Relaxed surfaces of Ti6IrGa (Pm-3)

Miller indices refer to the conventional cell with roughly a = 5.0 Å. A slab's termination, or an adsorbate's site, needn't be the most stable one. Unless it was free, the lattice is the bulk crystal's, which may come from another functional.

A (100) slab (3 Ga, 3 Ir and 18 Ti atoms, net moment 8.5 μB), relaxed in r2SCAN with the first 8 atoms held:
24
Lattice="5.035 0 0 0 5.035 0 0 0 28.5423" pbc="T T F"
Ti 0 2.517 12.385
Ir 0 0 13.64
Ti 2.517 1.255 13.64
Ti 2.517 3.78 13.64
Ti 0 2.517 14.895
Ti 1.255 0 16.157
Ti 3.78 0 16.157
Ga 2.517 2.517 16.157
Ti 0 2.517 7.456
Ir 0 0 8.684
Ti 2.517 1.221 8.678
Ti 2.517 3.814 8.678
Ti 0 2.517 9.809
Ga 2.517 2.517 11.129
Ti 1.241 0 11.173
Ti 3.794 0 11.173
Ti 0 2.517 17.423
Ir 0 0 18.66
Ti 2.517 1.264 18.651
Ti 2.517 3.771 18.651
Ti 0 2.517 20.025
Ti 1.311 0 20.997
Ti 3.724 0 20.997
Ga 2.517 2.517 21.153

A (100) slab (6 Ga, 6 Ir and 36 Ti atoms, net moment 15 μB), relaxed in r2SCAN:
48
Lattice="5.035 0 0 0 10.07 0 0 0 29.805" pbc="T T F"
Ga 2.517 7.552 7.458
Ti 0 6.235 7.696
Ti 0 8.87 7.696
Ti 2.517 5.063 8.641
Ti 2.517 10.042 8.641
Ir 0 0.06 9.877
Ti 1.269 2.517 9.891
Ti 3.766 2.517 9.891
Ir 0 4.975 9.877
Ti 1.243 7.552 9.925
Ti 3.792 7.552 9.925
Ti 2.517 5.041 11.107
Ti 2.517 10.064 11.107
Ti 0 1.246 12.361
Ga 2.517 2.517 12.364
Ti 0 3.789 12.361
Ga 2.517 7.552 12.425
Ti 0 6.281 12.463
Ti 0 8.824 12.463
Ti 2.517 -0.001 13.68
Ti 2.517 5.036 13.68
Ir 0 0 14.902
Ti 1.251 2.517 14.859
Ti 3.784 2.517 14.859
Ir 0 5.035 14.902
Ti 1.251 7.552 14.945
Ti 3.784 7.552 14.945
Ti 2.517 0.001 16.125
Ti 2.517 5.034 16.125
Ti 0 1.246 17.342
Ti 0 3.789 17.342
Ga 2.517 2.517 17.38
Ti 0 6.281 17.444
Ga 2.517 7.552 17.441
Ti 0 8.824 17.444
Ti 2.517 0.006 18.698
Ti 2.517 5.029 18.698
Ti 1.243 2.517 19.88
Ti 3.792 2.517 19.88
Ir 0 5.095 19.928
Ti 1.269 7.552 19.914
Ti 3.766 7.552 19.914
Ir 0 10.01 19.928
Ti 2.517 0.028 21.164
Ti 2.517 5.007 21.164
Ti 0 1.2 22.109
Ti 0 3.835 22.109
Ga 2.517 2.517 22.347

A (210) slab (10 Ga, 10 Ir and 60 Ti atoms, net moment 36 μB), relaxed in r2SCAN:
80
Lattice="10.07 0 0 0 11.2586 0 0 0 25.9586" pbc="T T F"
Ir 0 11.035 7.797
Ti 0 4.731 8.047
Ti 5.035 4.735 8.055
Ti 2.405 0.473 8.358
Ti 7.665 0.473 8.358
Ga 2.52 3.383 8.427
Ga 7.55 3.383 8.427
Ti 2.549 6.146 8.437
Ti 7.521 6.146 8.437
Ti 3.738 8.925 8.637
Ti 6.332 8.925 8.637
Ti 1.252 8.862 8.689
Ti 8.818 8.862 8.689
Ti 0 2.303 9.064
Ti 5.035 2.324 9.078
Ir 0 6.725 9.615
Ir 5.035 6.788 9.575
Ti 5.035 11.244 10.118
Ti 0 0.005 10.208
Ti 2.561 1.666 10.626
Ti 7.509 1.666 10.626
Ti 1.254 4.499 10.678
Ti 3.795 4.497 10.701
Ti 6.275 4.497 10.701
Ti 8.816 4.499 10.678
Ti 2.541 7.298 10.729
Ti 7.529 7.298 10.729
Ga 2.51 10.126 10.765
Ga 7.56 10.126 10.765
Ti 5.035 9.019 11.317
Ti 0 8.982 11.461
Ir 5.035 2.23 11.767
Ir 0 2.253 11.834
Ti 0 6.786 12.409
Ti 5.035 6.766 12.454
Ti 2.457 2.816 12.911
Ti 7.613 2.816 12.911
Ti 3.776 0.003 12.958
Ti 6.294 0.003 12.958
Ga 2.517 5.629 12.979
Ga 7.552 5.629 12.979
Ti 2.578 8.442 13.048
Ti 7.492 8.442 13.048
Ti 1.259 11.255 13
Ti 8.811 11.255 13
Ti 0 4.492 13.504
Ti 5.035 4.473 13.549
Ir 5.035 9.006 14.125
Ir 0 9.029 14.192
Ti 5.035 2.276 14.497
Ti 0 2.24 14.642
Ga 2.525 1.133 15.194
Ga 7.545 1.133 15.194
Ti 2.494 3.96 15.229
Ti 7.576 3.96 15.229
Ti 1.24 6.762 15.257
Ti 3.781 6.759 15.281
Ti 6.289 6.759 15.281
Ti 8.83 6.762 15.257
Ti 2.474 9.593 15.333
Ti 7.596 9.593 15.333
Ti 0 0.015 15.84
Ti 5.035 11.253 15.751
Ir 5.035 4.534 16.343
Ir 0 4.471 16.383
Ti 0 8.934 16.881
Ti 5.035 8.956 16.895
Ti 1.297 2.334 17.321
Ti 8.773 2.334 17.321
Ti 3.783 2.396 17.27
Ti 6.287 2.396 17.27
Ti 2.486 5.112 17.521
Ti 7.584 5.112 17.521
Ga 2.515 7.876 17.532
Ga 7.555 7.876 17.532
Ti 2.63 10.785 17.601
Ti 7.44 10.785 17.601
Ti 0 6.523 17.904
Ti 5.035 6.527 17.912
Ir 5.035 0.223 18.162

A (110) slab (6 Ga, 6 Ir and 36 Ti atoms, net moment 22.9 μB), relaxed in r2SCAN:
48
Lattice="7.1206 0 0 0 10.07 0 0 0 25.3808" pbc="T T F"
Ti 5.006 6.154 7.682
Ti 5.006 8.951 7.682
Ti 2.627 7.552 8.151
Ti 1.162 0.008 8.292
Ti 2.639 2.517 8.265
Ti 1.162 5.027 8.292
Ga 7.049 7.552 9.026
Ga 0.081 2.517 9.085
Ir 3.52 0.044 9.227
Ir 3.52 4.991 9.227
Ti 4.507 2.517 9.942
Ti 6.293 0.019 9.995
Ti 6.293 5.016 9.995
Ti 4.416 7.552 10.033
Ti 1.806 1.246 10.89
Ti 1.806 3.789 10.89
Ti 1.691 6.298 10.931
Ti 1.691 8.807 10.931
Ti 6.264 2.517 11.741
Ti 4.484 5.037 11.806
Ti 6.212 7.552 11.824
Ti 4.484 10.068 11.806
Ir 0 0 12.69
Ga 3.599 2.517 12.67
Ir 0 5.035 12.69
Ga 3.522 7.552 12.711
Ti 2.637 0.002 13.575
Ti 0.908 2.517 13.557
Ti 2.637 5.033 13.575
Ti 0.857 7.552 13.64
Ti 5.43 1.263 14.449
Ti 5.43 3.772 14.449
Ti 5.315 6.281 14.491
Ti 5.315 8.824 14.491
Ti 2.705 2.517 15.348
Ti 0.827 5.054 15.386
Ti 2.614 7.552 15.439
Ti 0.827 10.051 15.386
Ir 3.6 5.079 16.154
Ir 3.6 10.026 16.154
Ga 7.039 7.552 16.296
Ga 0.071 2.517 16.355
Ti 5.959 5.043 17.089
Ti 4.482 7.552 17.116
Ti 5.959 10.062 17.089
Ti 4.493 2.517 17.23
Ti 2.114 1.119 17.699
Ti 2.114 3.916 17.699

A (111) slab (8 Ga, 8 Ir and 48 Ti atoms, net moment 36.1 μB), relaxed in r2SCAN:
64
Lattice="7.1206 0 0 0 12.3332 0 0 0 26.3278" pbc="T T F"
Ga 7.081 12.28 7.514
Ti 4.3 0.031 8.118
Ti 1.46 2.298 8.079
Ti 4.878 3.511 8.117
Ti 0.688 6.434 8.114
Ti 5.256 8.609 8.132
Ti 1.232 9.822 8.092
Ir 0.018 4.146 8.983
Ir 3.536 10.183 9.069
Ti 2.771 4.624 9.441
Ti 5.287 6.24 9.408
Ti 1.699 0.051 9.548
Ti 6.162 1.428 9.517
Ti 2.645 7.596 9.5
Ti 6.335 10.774 9.577
Ga 3.538 2.033 10.14
Ga 0.014 8.207 10.198
Ti 0.886 2.532 10.984
Ti 5.279 4.12 10.962
Ti 0.924 5.662 10.964
Ti 4.468 8.648 11.033
Ti 1.767 10.267 11.025
Ti 4.462 11.83 11.023
Ir 3.571 6.145 11.666
Ir 7.117 12.326 11.725
Ti 2.657 0.514 12.435
Ti 5.331 2.037 12.419
Ti 2.67 3.606 12.402
Ti 6.186 6.67 12.4
Ti 1.771 8.171 12.479
Ti 6.255 9.751 12.465
Ga 7.108 4.122 13.135
Ga 3.572 10.267 13.193
Ti 1.79 6.218 13.849
Ti 5.35 0.018 13.909
Ti 0.903 1.542 13.893
Ti 4.426 4.638 13.863
Ti 4.495 7.718 13.927
Ti 0.89 10.783 13.926
Ir 3.564 2.063 14.602
Ir 7.11 8.244 14.662
Ti 6.219 2.559 15.305
Ti 1.794 4.122 15.303
Ti 6.213 5.741 15.295
Ti 2.675 11.857 15.344
Ti 2.636 8.727 15.364
Ti 5.402 10.269 15.366
Ga 3.547 6.182 16.129
Ga 0.022 0.023 16.187
Ti 4.519 0.628 16.811
Ti 1.862 2.005 16.78
Ti 4.346 3.614 16.751
Ti 0.916 6.793 16.828
Ti 5.394 8.148 16.92
Ti 0.789 9.765 16.887
Ir 0.024 4.206 17.259
Ir 3.543 10.243 17.345
Ti 6.381 2.024 18.21
Ti 2.329 4.567 18.236
Ti 5.425 5.78 18.196
Ti 2.872 7.954 18.214
Ti 5.802 10.878 18.211
Ti 2.101 12.091 18.249
Ga 3.6 2.109 18.814

A (211) slab (5 Ga, 5 Ir and 30 Ti atoms, net moment 15.5 μB), relaxed in r2SCAN:
40
Lattice="7.1206 0 0 0 8.7209 0 0 0 23.9531" pbc="T T F"
Ti 1.287 2.581 7.381
Ti 5.544 6.637 7.491
Ti 5.161 3.634 7.797
Ti 1.996 7.806 7.816
Ga 3.674 1.333 7.946
Ir 3.289 5.64 8.09
Ti 0.627 5.143 8.341
Ti 6.39 0.931 8.474
Ti 2.609 3.621 9.46
Ti 4.41 8.017 9.565
Ti 1.798 0.673 9.841
Ir 7.113 2.937 9.879
Ti 5.326 5.038 9.923
Ga 7.072 7.289 9.865
Ti 4.506 2.17 10.444
Ti 2.631 6.536 10.43
Ti 6.241 0.705 11.476
Ti 0.819 5.104 11.494
Ti 1.782 2.177 11.909
Ir 3.56 0 11.977
Ga 3.56 4.36 11.977
Ti 5.339 6.543 12.044
Ti 6.302 3.617 12.459
Ti 0.88 8.015 12.477
Ti 4.489 2.185 13.523
Ti 2.615 6.551 13.509
Ti 1.794 3.683 14.03
Ga 0.049 1.432 14.089
Ir 0.008 5.784 14.074
Ti 5.323 8.047 14.112
Ti 2.71 0.704 14.388
Ti 4.511 5.099 14.493
Ti 0.731 7.79 15.479
Ti 6.494 3.578 15.612
Ir 3.832 3.081 15.863
Ga 3.446 7.388 16.007
Ti 5.125 0.914 16.137
Ti 1.96 5.087 16.156
Ti 1.577 2.083 16.463
Ti 5.834 6.14 16.572

A (321) slab (8 Ga, 8 Ir and 48 Ti atoms, net moment 32.9 μB), relaxed in r2SCAN:
64
Lattice="8.7209 0 0 2.907 10.8768 0 0 0 24.7903" pbc="T T F"
Ti 3.534 1.671 7.422
Ti 7.964 10.051 7.538
Ga 1.292 3.027 7.729
Ti 1.036 0.229 7.79
Ti 2.34 5.508 7.773
Ti 7.795 4.758 7.931
Ir 5.733 3.107 8.136
Ti 6.501 7.716 8.117
Ti 3.552 8.25 8.6
Ti 5.055 5.682 8.898
Ti 9.425 7.311 8.931
Ir 5.88 10.111 9.008
Ga 10.234 10.093 9.009
Ti 8.006 1.876 9.084
Ti 5.107 1.018 9.431
Ti 3.602 3.725 9.472
Ti 9.393 4.503 9.93
Ti 2.126 1.724 10.066
Ir 2.868 6.235 10.335
Ti 8.056 8.951 10.306
Ti 6.553 3.511 10.437
Ga 7.27 6.235 10.368
Ti 3.671 10.64 10.643
Ti 5.13 8.005 10.658
Ti 10.918 8.69 11.293
Ti 6.557 0.536 11.445
Ir 8.719 2.351 11.728
Ti 6.589 10.487 11.743
Ga 4.348 2.34 11.786
Ti 5.104 5.092 11.868
Ti 2.106 4.032 12.05
Ti 9.429 6.803 12.015
Ti 6.615 7.622 12.741
Ti 8.013 4.851 12.775
Ti 3.617 6.562 12.922
Ti 2.132 1.167 13.048
Ga 4.373 9.314 13.004
Ir 8.723 9.302 13.062
Ti 7.978 0.241 13.345
Ti 6.523 2.964 13.497
Ti 5.049 1.014 14.147
Ti 3.591 3.649 14.132
Ga 1.451 5.418 14.423
Ti 10.889 8.142 14.354
Ti 9.385 2.703 14.485
Ir 5.853 5.419 14.455
Ti 6.594 9.93 14.724
Ti 8.049 7.151 14.861
Ti 5.119 7.929 15.318
Ti 3.614 10.635 15.36
Ti 9.436 9.778 15.706
Ir 2.841 1.543 15.782
Ga 7.208 1.56 15.781
Ti 8.017 4.343 15.859
Ti 3.665 5.971 15.892
Ti 5.169 3.403 16.19
Ti 2.22 3.938 16.673
Ir 2.987 8.547 16.655
Ti 9.647 6.895 16.859
Ti 4.778 0.548 17.001
Ti 6.381 6.146 17.017
Ga 7.429 8.627 17.061
Ti 0.757 1.603 17.252
Ti 5.186 9.982 17.368

A (312) slab (8 Ga, 8 Ir and 48 Ti atoms, net moment 26.5 μB), relaxed in r2SCAN:
64
Lattice="8.7209 0 0 -2.907 10.8768 0 0 0 24.7988" pbc="T T F"
Ti 4.776 9.092 7.486
Ti 1.177 1.049 7.648
Ti 3.701 5.637 7.743
Ti 2.159 10.684 7.738
Ti 0.616 6.103 7.904
Ga -1.603 7.74 7.856
Ir 2.672 7.918 7.974
Ti -0.553 3.227 8.082
Ti 5.021 2.557 8.529
Ti 6.648 5.212 8.816
Ga 7.313 0.74 8.924
Ti 2.197 3.614 8.88
Ti 0.602 8.996 9.022
Ir 3.03 0.778 9.141
Ti -2.301 9.821 9.451
Ti 5.092 7.228 9.65
Ti 2.103 6.361 10.067
Ti 3.572 9.132 10.1
Ti 0.726 1.943 10.284
Ir 0.037 4.647 10.342
Ga 4.348 4.683 10.323
Ti -0.722 7.339 10.436
Ti 6.525 2.886 10.611
Ti 5.13 0.236 10.741
Ti 3.644 2.163 11.327
Ti -0.724 10.288 11.388
Ti 7.99 0.387 11.704
Ti 6.551 5.825 11.771
Ga 1.435 8.528 11.77
Ir 5.803 8.539 11.814
Ti 2.154 4.089 11.991
Ti 3.595 6.768 12.185
Ti -0.688 3.332 12.614
Ti 0.753 6.011 12.808
Ga 1.472 1.571 13.029
Ir 5.825 1.561 12.985
Ti 5.077 4.275 13.027
Ti 3.638 9.713 13.094
Ti 0.724 10.689 13.411
Ti -0.737 7.937 13.472
Ti -2.223 9.864 14.058
Ti 5.102 7.214 14.188
Ti 3.629 2.761 14.363
Ga -1.441 5.417 14.475
Ir 2.87 5.453 14.456
Ti 2.181 8.157 14.515
Ti 8.056 0.968 14.699
Ti 0.804 3.739 14.732
Ti 6.536 2.872 15.149
Ti 5.208 0.279 15.348
Ir -0.123 9.322 15.657
Ti 2.305 1.104 15.777
Ti 0.71 6.486 15.919
Ga 4.315 9.36 15.875
Ti 4.98 4.887 15.983
Ti 6.606 7.543 16.269
Ti 3.46 6.873 16.716
Ir 0.235 2.182 16.825
Ga 4.51 2.36 16.943
Ti 2.291 3.997 16.895
Ti -0.794 4.463 17.056
Ti -2.159 10.293 17.06
Ti 1.73 9.051 17.151
Ti 6.852 1.008 17.312

A (201) slab (10 Ga, 10 Ir and 60 Ti atoms, net moment 27.6 μB), relaxed in r2SCAN:
80
Lattice="5.035 0 0 0 22.5172 0 0 0 25.9586" pbc="T T F"
Ga 2.517 1.186 7.521
Ti 2.517 19.048 7.924
Ti 2.517 7.954 7.957
Ti 0 0.353 8.273
Ti 0 11.677 8.391
Ti 0 17.57 8.45
Ti 0 6.433 8.48
Ir 0 9.024 8.621
Ir 0 20.191 8.6
Ti 1.253 3.277 8.669
Ti 3.782 3.277 8.669
Ti 1.222 14.571 8.7
Ti 3.813 14.571 8.7
Ti 2.517 21.297 8.996
Ti 2.517 10.03 9.127
Ga 2.517 5.652 9.539
Ga 2.517 16.872 9.591
Ti 2.517 12.353 10.145
Ti 2.517 1.068 10.167
Ti 0 5.133 10.705
Ti 0 10.757 10.721
Ti 0 16.373 10.748
Ti 1.233 19.115 10.73
Ti 3.802 19.115 10.73
Ti 0 22.005 10.664
Ir 0 2.212 10.755
Ti 1.236 7.865 10.778
Ti 3.799 7.865 10.778
Ir 0 13.491 10.768
Ti 2.517 3.393 11.275
Ti 2.517 14.614 11.316
Ga 2.517 21.37 11.826
Ga 2.517 10.127 11.886
Ti 2.517 5.646 12.389
Ti 2.517 16.896 12.426
Ti 0 3.909 12.914
Ti 1.257 1.124 12.953
Ti 3.778 1.124 12.953
Ir 0 6.755 12.979
Ti 0 9.602 13.044
Ti 1.257 12.386 13.005
Ti 3.778 12.386 13.005
Ti 0 15.178 12.969
Ir 0 18.014 12.979
Ti 0 20.849 12.99
Ti 2.517 19.132 13.533
Ti 2.517 7.864 13.569
Ga 2.517 3.383 14.073
Ga 2.517 14.658 14.133
Ti 2.517 21.413 14.642
Ti 2.517 10.117 14.683
Ir 0 0.019 15.19
Ti 0 2.753 15.238
Ti 1.236 5.646 15.18
Ti 3.799 5.646 15.18
Ir 0 11.299 15.203
Ti 1.233 16.912 15.228
Ti 3.802 16.912 15.228
Ti 0 19.655 15.21
Ti 0 8.377 15.254
Ti 0 14.023 15.294
Ti 2.517 1.158 15.814
Ti 2.517 12.442 15.791
Ga 2.517 7.859 16.42
Ga 2.517 19.155 16.368
Ti 2.517 3.48 16.831
Ti 2.517 14.73 16.962
Ir 0 4.486 17.337
Ti 1.253 10.233 17.29
Ti 3.782 10.233 17.29
Ti 1.222 21.457 17.259
Ti 3.813 21.457 17.259
Ir 0 15.836 17.359
Ti 0 7.077 17.479
Ti 0 18.458 17.509
Ti 0 1.834 17.568
Ti 0 13.157 17.685
Ti 2.517 5.557 18.002
Ti 2.517 16.98 18.034
Ga 2.517 12.324 18.438

A (221) slab (7 Ga, 7 Ir and 42 Ti atoms, net moment 24.7 μB), relaxed in r2SCAN with the first 20 atoms held:
56
Lattice="7.1206 0 0 3.5603 10.6808 0 0 0 26.0327" pbc="T T F"
Ti 8.901 10.084 11.128
Ga 7.121 5.934 11.548
Ti 6.228 8.605 11.546
Ti 8.013 3.263 11.551
Ti 5.34 1.784 11.969
Ti 0.887 0.296 12.39
Ti 2.673 5.638 12.385
Ir 3.56 8.307 12.388
Ti 5.34 4.15 12.806
Ga 3.56 0 13.227
Ti 2.667 2.671 13.224
Ti 8.013 8.01 13.229
Ti 5.34 6.531 13.648
Ir 7.121 2.374 14.066
Ti 8.008 5.043 14.069
Ti 9.794 10.385 14.063
Ti 5.34 8.897 14.484
Ti 4.453 2.076 14.908
Ga 3.56 4.747 14.905
Ti 2.667 7.418 14.902
Ti 6.565 2.204 7.365
Ti 8.202 7.179 7.469
Ir 7.085 4.731 7.752
Ti 1.952 0.087 7.979
Ti 4.395 4.603 8.066
Ti 9.506 9.796 8.185
Ga 3.586 7.222 8.253
Ti 1.858 2.8 8.641
Ti 4.489 1.583 8.968
Ti 6.203 6.903 8.995
Ir 7.195 9.411 9.159
Ti 1.823 5.241 9.461
Ga 7.123 1.149 9.838
Ti 6.159 3.858 9.859
Ti 4.343 9.176 9.97
Ti 8.902 7.703 10.289
Ti 2.682 0.902 10.685
Ir 3.577 3.538 10.695
Ti 4.437 6.219 10.691
Ti 1.736 0.562 15.312
Ti 8.003 9.744 15.743
Ti 6.167 4.432 15.783
Ir 7.104 7.108 15.768
Ti 1.681 2.988 16.078
Ti 6.333 1.487 16.585
Ti 4.443 6.786 16.596
Ga 3.554 9.532 16.655
Ti 8.868 5.367 16.943
Ir 3.564 1.14 17.157
Ti 4.335 3.581 17.518
Ti 6.149 9.027 17.477
Ti 8.839 7.833 17.732
Ti 6.485 6.147 18.121
Ti 1.305 1.064 18.168
Ga 7.101 3.531 18.156
Ti 8.597 10.387 18.479
